Relaxed crystal structures

Ta3Ni2 (I4/mmm), relaxed in r2SCAN:
{"group": "I4/mmm", "cell": {"a": 3.153, "c": 15.146}, "sites": [["Ta", "2a", 0, 0, 0], ["Ta", "4e", 0, 0, 0.3801], ["Ni", "4e", 0, 0, 0.2058]]}

Ta4Ni3 (P6/mmm), relaxed in r2SCAN:
{"group": "P6/mmm", "cell": {"a": 4.865, "c": 4.971}, "sites": [["Ta", "2c", "1/3", "2/3", 0], ["Ta", "2e", 0, 0, 0.2467], ["Ni", "3g", 0.5, 0, 0.5]]}

Ta4Co3 (P6/mmm), no spin, relaxed in r2SCAN:
{"group": "P6/mmm", "cell": {"a": 4.864, "c": 4.911}, "sites": [["Ta", "2c", "1/3", "2/3", 0], ["Ta", "2e", 0, 0, 0.2521], ["Co", "3g", 0.5, 0, 0.5]]}

TaNi7 (P-6m2), relaxed in r2SCAN:
{"group": "P-6m2", "cell": {"a": 5.044, "c": 4.087}, "sites": [["Ta", "1a", 0, 0, 0], ["Ni", "1d", "1/3", "2/3", 0.5], ["Ni", "3j", 0.4986, 0.5014, 0], ["Ni", "3k", 0.8272, 0.1728, 0.5]]}

TaNi5 (Cmmm), relaxed in r2SCAN:
{"group": "Cmmm", "cell": {"a": 3.594, "b": 10.605, "c": 3.617}, "sites": [["Ta", "2a", 0, 0, 0], ["Ni", "2c", 0.5, 0, 0.5], ["Ni", "4i", 0, 0.3329, 0], ["Ni", "4j", 0, 0.1711, 0.5]]}
